Relaxed structures from a DFT study of randomly placed Ta vacancies in TaSi2 (P6222); 3.2 per 100 lattice sites, or 10% of the Ta sites

They can include metastable forms, forms that only their symmetry keeps from distorting, and reference structures, such as a clean host or a free molecule. Many lattices were held, and may come from another functional. Learned potentials proposed many of the starting structures, and made any amorphous part.

A periodic cell (126 Si and 57 Ta atoms), relaxed in PBEsol with the lattice free:
183
Lattice="-11.826 4.1071 0.0016 2.3646 4.1005 -13.1264 -7.0893 -12.3052 -6.5636" pbc="T T T"
Ta -5.898 -6.173 -18.624
Ta -10.617 -6.1 -18.642
Si -12.935 -4.738 -18.586
Si -8.216 -4.741 -18.612
Si -15.412 -3.422 -18.586
Ta -7.1 -8.217 -16.401
Si -9.492 -6.909 -16.435
Si -4.727 -6.841 -16.391
Si -11.814 -5.414 -16.423
Si -7.056 -5.405 -16.426
Ta -14.155 -4.056 -16.407
Ta -9.439 -4.113 -16.439
Si -7.067 -2.826 -16.389
Si -2.429 -2.824 -16.438
Si -14.245 -1.258 -16.353
Si -4.72 -1.327 -16.394
Ta -11.849 0.017 -16.437
Ta -7.123 -0.024 -16.401
Si -11.758 -2.696 -16.31
Si -9.558 -1.411 -16.331
Si -10.707 -7.532 -14.32
Si -5.856 -4.73 -14.302
Ta -1.21 -2.055 -14.263
Si -8.316 -8.859 -14.208
Si -5.851 -7.541 -14.212
Ta -8.278 -6.154 -14.241
Ta -12.987 -6.097 -14.195
Ta -3.567 -6.136 -14.157
Si -15.384 -4.711 -14.198
Si -10.702 -4.697 -14.234
Si -12.892 -3.416 -14.193
Si -8.267 -3.429 -14.213
Si -3.623 -3.385 -14.211
Ta -5.94 -2.044 -14.221
Si -13.02 -0.676 -14.222
Si -8.405 -0.697 -14.214
Si -10.6 0.596 -14.238
Si -5.886 0.64 -14.223
Si -1.142 0.65 -14.207
Ta -8.294 2.033 -14.234
Ta -3.538 2.036 -14.202
Si -10.706 3.421 -14.228
Si -5.96 3.467 -14.21
Si -8.21 4.759 -14.21
Ta -10.626 6.148 -14.212
Si -3.564 -0.795 -14.133
Si -10.655 -3.314 -12.13
Si -10.665 -0.773 -12.12
Si -13.124 0.685 -12.058
Ta -5.9 2.021 -12.059
Si -5.838 -8.86 -12.034
Si -10.586 -8.823 -12.048
Si -13.054 -7.55 -12.047
Si -8.33 -7.533 -12.036
Ta -15.363 -6.168 -12.048
Ta -5.893 -6.158 -12.023
Ta -10.643 -6.113 -12.043
Si -8.21 -4.743 -12.042
Si -3.504 -4.71 -11.996
Si -5.943 -3.449 -12.042
Ta -8.268 -2.053 -12.004
Ta -13.03 -2.012 -12.023
Si -5.81 -0.696 -12.034
Si -1.175 -0.688 -12.039
Si -8.306 0.644 -12.033
Si -3.596 0.613 -12.016
Ta -10.652 2.019 -12.038
Ta -1.197 2.058 -12.017
Si -8.214 3.433 -12.04
Si 1.25 3.437 -12.023
Si -10.712 4.735 -12.031
Si -1.222 4.761 -12.033
Ta -8.246 6.146 -12.009
Si -13.082 -4.725 -11.913
Si -15.294 -3.46 -11.915
Si -3.618 3.463 -11.94
Si -5.81 4.749 -11.934
Ta -11.814 -8.191 -9.864
Ta -7.07 -8.205 -9.851
Si -11.903 -2.894 -9.876
Si -2.449 -2.707 -9.935
Si -4.652 -1.411 -9.929
Si -9.52 -1.319 -9.865
Ta -11.84 0.044 -9.866
Si -9.437 1.303 -9.858
Si -11.828 2.798 -9.857
Si -7.015 2.839 -9.86
Ta -9.425 4.105 -9.852
Si -7.056 -10.972 -9.846
Si -9.448 -9.504 -9.84
Si -9.481 -6.877 -9.838
Si -4.686 -6.913 -9.828
Si -14.099 -6.802 -9.805
Si -11.928 -5.455 -9.784
Si -16.439 -5.37 -9.833
Si -7.098 -5.435 -9.843
Ta -9.516 -4.122 -9.844
Ta -4.748 -4.113 -9.814
Si -7.104 -2.816 -9.842
Si -14.192 -1.332 -9.836
Ta -7.09 -0.042 -9.847
Ta -2.35 0.005 -9.827
Si -4.731 1.332 -9.841
Si -0.001 1.316 -9.842
Si -2.421 2.827 -9.824
Si -7.013 5.382 -9.825
Si -9.418 6.928 -9.827
Si -13.076 -3.521 -7.76
Si -5.809 3.485 -7.751
Ta -10.629 -10.26 -7.659
Si -13.038 -8.772 -7.672
Si -15.233 -7.457 -7.652
Ta -8.282 -6.161 -7.653
Ta -17.701 -6.142 -7.668
Si -5.986 -4.754 -7.66
Si -15.32 -4.731 -7.681
Si -8.275 -3.465 -7.653
Si -3.485 -3.433 -7.668
Ta -10.694 -2.072 -7.665
Ta -5.924 -2.049 -7.665
Si -13.065 -0.666 -7.688
Si -8.347 -0.677 -7.671
Si -3.612 -0.667 -7.671
Si -10.594 0.664 -7.669
Si -5.852 0.651 -7.675
Si -1.118 0.653 -7.654
Ta -13.001 2.051 -7.664
Ta -8.242 2.051 -7.677
Si -10.677 3.445 -7.662
Si -8.209 4.771 -7.66
Ta -10.622 6.158 -7.659
Si -8.34 -8.829 -7.646
Si -5.845 -7.568 -7.647
Si -10.603 -7.525 -7.648
Ta -3.552 -6.143 -7.626
Si -10.799 -4.785 -7.638
Ta -3.539 2.037 -7.627
Si -12.994 -4.857 -5.571
Si -13.031 -7.404 -5.542
Ta -5.918 -6.129 -5.5
Si -8.229 -4.771 -5.459
Si -3.511 -4.748 -5.465
Si -15.437 -3.45 -5.473
Si -10.71 -3.462 -5.471
Si -5.969 -3.438 -5.468
Ta -13.016 -2.077 -5.502
Ta -3.543 -2.053 -5.459
Ta -8.288 -2.049 -5.465
Si -10.597 -0.663 -5.467
Si -5.862 -0.655 -5.476
Si -1.122 -0.664 -5.471
Si -13.056 0.644 -5.473
Si -8.32 0.654 -5.481
Si -3.595 0.651 -5.463
Ta -10.63 2.054 -5.467
Ta -5.907 2.057 -5.489
Ta -1.184 2.051 -5.463
Si -8.201 3.452 -5.469
Si -10.678 4.763 -5.459
Si -5.98 -8.835 -5.384
Si -8.19 -7.565 -5.385
Ta -15.417 -6.126 -5.418
Ta -10.61 -6.149 -5.427
Ta -4.74 -4.092 -3.269
Si -11.846 -2.804 -3.301
Si -7.104 -2.827 -3.27
Si -2.36 -2.79 -3.274
Si -14.205 -1.319 -3.302
Si -9.46 -1.31 -3.28
Si -4.732 -1.312 -3.274
Ta -11.823 0.007 -3.276
Ta -7.094 -0.01 -3.29
Ta -2.354 0.003 -3.281
Si -9.446 1.312 -3.279
Si -4.738 1.317 -3.284
Si -11.802 2.805 -3.273
Si -7.076 2.805 -3.283
Ta -9.437 4.121 -3.262
Si -3.597 -0.659 -1.089
Si -5.857 0.648 -1.09
Si -1.108 0.657 -1.101
Ta -8.262 2.07 -1.083
Si -10.647 3.457 -1.072

A periodic cell (126 Si and 57 Ta atoms), relaxed in PBEsol with the lattice free:
183
Lattice="-2.3661 4.0893 13.1166 11.8537 -4.0999 6.5659 7.1182 12.3046 -0.0078" pbc="T T T"
Si 1.128 0.653 1.094
Ta 3.559 2.058 1.094
Si 3.543 4.783 1.09
Si 5.883 8.787 1.086
Si 4.852 6.784 3.18
Si 4.751 -1.297 3.282
Ta 2.356 0.005 3.27
Ta 7.108 0.02 3.283
Si -0.014 1.316 3.267
Si 4.746 1.312 3.282
Si 2.361 2.815 3.265
Si 7.148 2.788 3.322
Ta 4.757 4.106 3.332
Si 2.385 5.418 3.264
Ta 7.111 8.231 3.27
Ta 11.863 8.21 3.301
Si 4.745 9.512 3.273
Si 9.478 9.509 3.261
Si 7.096 11.002 3.261
Si 7.145 5.548 3.355
Si 9.403 6.803 3.367
Si 10.782 -0.666 5.321
Si 3.635 8.825 5.449
Ta 10.646 10.225 5.426
Si 5.975 12.951 5.448
Si 5.907 -0.752 5.508
Si 3.607 0.627 5.461
Ta 1.181 2.044 5.455
Ta 5.885 2.063 5.459
Ta 10.675 2.056 5.463
Si 3.515 3.449 5.485
Si 12.952 3.469 5.463
Si 1.225 4.761 5.46
Si 6.033 4.769 5.511
Si 10.658 4.77 5.474
Ta 3.549 6.15 5.451
Ta 13.054 6.212 5.48
Si 5.889 7.51 5.452
Si 10.616 7.532 5.482
Si 15.344 7.657 5.452
Si 8.353 8.765 5.457
Ta 5.924 10.245 5.466
Si 8.253 11.618 5.45
Si 8.247 0.802 5.599
Si 8.303 3.341 5.59
Si 13.076 8.994 5.555
Si 8.307 4.838 7.534
Si 8.325 -0.662 7.583
Si 13.092 -0.617 7.634
Si 5.951 0.564 7.634
Si 10.531 0.636 7.601
Ta 13.052 2.051 7.649
Si 1.242 3.433 7.646
Si 10.665 3.424 7.64
Si 15.507 3.434 7.626
Si 3.523 4.746 7.65
Si 12.993 4.757 7.64
Ta 15.421 6.187 7.63
Si 8.31 7.389 7.565
Si 3.606 7.535 7.645
Si 17.805 7.561 7.629
Si 5.885 8.824 7.64
Si 10.639 8.863 7.649
Si 15.375 9.035 7.557
Ta 3.557 10.244 7.625
Ta 8.288 10.21 7.634
Si 5.976 11.636 7.647
Si 10.829 11.61 7.63
Si 8.275 12.922 7.634
Ta 5.948 14.34 7.639
Ta 10.669 -2.032 7.668
Ta 3.566 2.014 7.656
Si 6.038 3.378 7.658
Ta 1.159 6.148 7.665
Ta 5.913 6.126 7.69
Ta 10.7 6.152 7.671
Si 13.131 7.653 7.66
Si 9.408 1.411 9.689
Si 7.227 2.694 9.737
Si 14.165 9.59 9.717
Si 11.964 10.877 9.727
Si 9.469 -1.287 9.838
Ta 11.84 0.022 9.827
Si 4.778 1.294 9.825
Si 2.387 2.778 9.84
Si 11.84 2.786 9.811
Ta 0.018 4.088 9.829
Ta 4.763 4.084 9.837
Ta 14.253 4.078 9.82
Si 7.139 5.376 9.835
Si 11.871 5.397 9.831
Si 9.465 6.885 9.829
Si 14.237 6.891 9.831
Ta 2.363 8.195 9.839
Ta 7.12 8.197 9.83
Ta 16.577 8.221 9.825
Si 4.727 9.49 9.834
Si 9.498 9.487 9.82
Si 7.123 10.975 9.819
Ta 4.744 12.298 9.841
Ta 9.514 12.265 9.815
Si 7.131 13.591 9.829
Ta 7.123 -0.015 9.884
Ta 9.501 4.117 9.853
Si 2.374 5.419 9.85
Si 4.739 6.896 9.86
Ta 11.856 8.172 9.855
Si 10.607 -0.648 12.02
Si 8.365 0.678 12.02
Ta 10.676 2.046 12.019
Ta 5.943 2.051 12.017
Si -1.245 3.436 12.016
Si 3.525 3.448 12.037
Si 8.248 3.449 12.038
Si 12.986 3.436 12.015
Si 1.242 4.749 12.026
Si 6.006 4.738 12.037
Si 10.718 4.728 12.039
Ta 8.307 6.132 12.05
Ta 13.046 6.151 12.021
Si 5.901 7.537 12.029
Si 10.62 7.545 12.018
Si 1.142 7.554 12.035
Si 15.356 7.558 12.013
Si 8.353 8.849 12.031
Si 13.108 8.869 12.008
Ta 5.95 10.242 11.985
Ta 15.409 10.248 12.018
Ta 10.68 10.255 12.008
Si 8.27 11.635 12.019
Si 12.993 11.642 12.024
Si 5.988 12.922 12.03
Si 10.743 12.947 12.007
Ta 8.316 14.344 12.018
Ta 3.566 6.168 12.054
Si 3.557 8.965 12.114
Si 3.55 11.501 12.101
Si 8.348 -0.653 14.206
Si 5.866 0.668 14.228
Si 10.607 0.663 14.226
Ta 3.559 2.034 14.212
Ta 8.285 2.035 14.222
Si 1.25 3.434 14.217
Si 6.005 3.434 14.245
Si 3.528 4.765 14.229
Si 12.995 4.751 14.208
Ta 5.952 6.152 14.23
Ta 10.681 6.168 14.182
Si 8.34 7.547 14.22
Si 13.095 7.548 14.21
Si 5.817 8.892 14.191
Si 10.624 8.869 14.216
Si 15.37 8.85 14.211
Ta 8.315 10.261 14.221
Ta 13.049 10.251 14.219
Si 5.975 11.61 14.216
Si 10.729 11.653 14.213
Si 8.244 12.93 14.215
Ta 5.937 14.339 14.196
Si 10.582 3.46 14.299
Si 3.65 7.621 14.251
Si 8.377 4.721 14.354
Si 9.469 1.361 16.423
Si 11.804 2.823 16.42
Si 11.794 5.367 16.373
Si 9.467 6.839 16.391
Si 14.229 6.879 16.395
Ta 7.094 8.218 16.364
Ta 11.86 8.187 16.395
Si 9.477 9.486 16.418
Si 14.232 9.5 16.411
Si 11.864 10.999 16.404
Si 16.605 11.005 16.399
Ta 14.24 12.267 16.378
Si 7.133 5.346 16.451
Si 11.953 13.706 16.504
Si 7.042 2.686 16.559
Si 10.583 4.715 18.503
Ta 12.995 6.144 18.545
Si 8.329 0.665 18.58
Ta 10.706 2.006 18.612
Si 13.083 8.877 18.57
Ta 15.444 10.199 18.599

A periodic cell (126 Si and 57 Ta atoms), relaxed in PBEsol with the lattice free:
183
Lattice="-4.7272 -0.0099 13.1195 11.8436 -4.1079 6.5722 7.1099 12.3304 -0.0026" pbc="T T T"
Si 1.127 0.655 1.109
Si 3.495 4.751 1.106
Ta 5.922 6.164 1.106
Si 5.873 8.873 1.097
Si 9.591 6.801 3.214
Si 4.735 -1.312 3.287
Ta 2.378 -0.018 3.263
Si 4.728 1.306 3.301
Si 7.113 2.794 3.281
Ta 4.718 4.079 3.289
Ta 9.483 4.097 3.323
Si 2.355 5.415 3.272
Si 7.124 5.421 3.285
Si 4.728 6.893 3.288
Ta 7.133 8.198 3.277
Ta 11.856 8.251 3.295
Si 4.734 9.533 3.275
Si 9.47 9.524 3.298
Si 7.137 11.039 3.298
Si 0.096 1.41 3.402
Si 2.291 2.689 3.389
Si 13.114 3.491 5.369
Ta 5.916 10.286 5.439
Ta 8.293 -2.038 5.47
Si 10.613 -0.659 5.481
Si 5.851 -0.629 5.477
Si -1.077 0.677 5.472
Si 3.544 0.671 5.487
Si 8.35 0.677 5.48
Ta 5.938 2.073 5.472
Ta 10.689 2.069 5.461
Si 3.455 3.441 5.502
Si 8.23 3.478 5.494
Si 1.242 4.676 5.463
Si 5.954 4.75 5.482
Si 10.755 4.782 5.455
Ta 3.527 6.14 5.477
Ta 8.286 6.204 5.481
Ta 13.027 6.192 5.5
Si 5.884 7.579 5.462
Si 10.591 7.598 5.477
Si 15.321 7.556 5.464
Si 3.606 8.866 5.473
Si 13.081 8.866 5.484
Ta 10.701 10.266 5.456
Si 1.202 -0.752 5.581
Si 8.313 9.029 5.579
Si 1.206 0.743 7.534
Ta 5.955 -2.032 7.638
Ta 13.025 2.06 7.649
Si 1.185 3.281 7.55
Si 10.713 3.468 7.647
Ta 5.927 6.184 7.62
Ta 10.643 6.165 7.637
Si 6.042 11.631 7.64
Ta 10.673 -2.055 7.669
Si 3.555 -0.695 7.662
Si 8.347 -0.651 7.67
Si 13.096 -0.669 7.674
Si 5.845 0.662 7.669
Si 10.606 0.673 7.662
Ta -1.2 2.015 7.671
Ta 3.578 2.051 7.658
Ta 8.264 2.073 7.685
Si 5.844 3.482 7.748
Si 15.447 3.47 7.658
Si 8.24 4.806 7.666
Si 12.97 4.766 7.658
Ta 1.183 6.122 7.659
Ta 15.377 6.166 7.671
Si 3.636 7.549 7.668
Si 8.345 7.635 7.676
Si 12.93 7.596 7.739
Si 17.83 7.561 7.671
Si 5.911 8.888 7.654
Si 15.362 8.88 7.655
Ta 3.556 10.263 7.659
Si 3.643 4.744 7.762
Si 10.747 8.881 7.784
Si 9.438 9.632 9.722
Si 7.238 10.887 9.728
Si 7.05 -2.834 9.831
Si 4.726 -1.322 9.829
Ta -2.34 -0.041 9.827
Ta 7.114 0.004 9.846
Ta 11.83 0.009 9.827
Si 0.045 1.286 9.812
Si 2.412 2.838 9.812
Si 11.838 2.816 9.85
Ta 0.033 4.1 9.828
Ta 9.457 4.1 9.843
Si 2.403 5.4 9.845
Si 7.064 5.401 9.817
Si 11.844 5.448 9.84
Si 9.503 6.917 9.821
Ta 2.343 8.208 9.831
Si 4.77 9.487 9.832
Si 9.475 -1.322 9.853
Ta 2.383 0.024 9.862
Si 4.75 1.326 9.852
Si 9.465 1.33 9.868
Si 7.052 2.854 9.884
Ta 14.216 4.111 9.852
Si 4.758 6.867 9.851
Si 14.157 6.952 9.853
Ta 7.115 8.196 9.874
Ta 16.585 8.232 9.859
Si 3.658 3.493 11.922
Si 10.737 7.588 11.906
Si 12.94 8.853 11.927
Ta 8.249 -2.061 12.012
Si 1.135 -0.677 12.007
Si 5.864 -0.657 12.015
Si 10.635 -0.688 12.039
Si -1.096 0.634 12.016
Si 8.362 0.65 12.033
Si 3.614 0.667 12.019
Ta 1.223 2.046 12.013
Si -1.211 3.434 12.02
Si 12.975 3.417 12.034
Si 10.719 4.749 12.033
Si 1.245 4.755 12.034
Ta 3.535 6.172 12.029
Ta 8.311 6.156 11.978
Si 1.13 7.55 12.031
Si 15.362 7.562 12.044
Si 3.609 8.858 12.01
Si 8.378 8.866 12.019
Ta 5.941 10.25 12.031
Si 3.515 11.654 12.02
Ta 3.548 -2.039 12.05
Ta 10.675 2.044 12.057
Ta 5.936 2.076 12.087
Si 8.247 3.47 12.054
Si 5.894 4.854 12.104
Ta 13.04 6.139 12.051
Si 5.926 7.422 12.123
Si 8.257 -3.474 14.208
Ta 5.939 -2.066 14.211
Si -1.13 -0.679 14.215
Si 3.615 -0.663 14.21
Si 8.343 -0.677 14.217
Si 1.151 0.647 14.21
Si 10.617 0.637 14.222
Si 5.885 0.666 14.235
Ta -1.17 2.044 14.214
Ta 8.281 2.041 14.207
Ta 3.559 2.056 14.201
Si 1.269 3.454 14.217
Si 3.541 4.761 14.212
Si 12.973 4.751 14.217
Ta 10.673 6.183 14.178
Si 3.689 7.515 14.216
Si 8.327 7.537 14.196
Si 13.086 7.572 14.207
Si 5.884 8.82 14.227
Si 10.603 8.845 14.203
Ta 3.572 10.247 14.207
Ta 8.312 10.274 14.212
Si 5.987 3.52 14.254
Si 10.563 3.48 14.313
Si 8.351 4.774 14.328
Si 7.077 5.524 16.293
Si 7.121 -2.819 16.405
Si 4.756 -1.321 16.396
Si 9.497 -1.301 16.412
Ta 2.394 -0.007 16.405
Ta 7.119 -0.015 16.419
Si 4.764 1.325 16.392
Si 9.494 1.34 16.41
Si 7.176 2.827 16.398
Si 11.794 2.81 16.416
Si 11.784 5.383 16.379
Si 9.462 6.842 16.384
Si 14.2 6.881 16.399
Ta 11.863 8.216 16.418
Si 9.495 9.495 16.394
Si 10.577 4.739 18.502
Si 5.98 -3.464 18.604
Ta 8.31 -2.078 18.588
Si 8.366 0.645 18.595
Ta 10.675 2.028 18.632
Ta 12.998 6.154 18.583
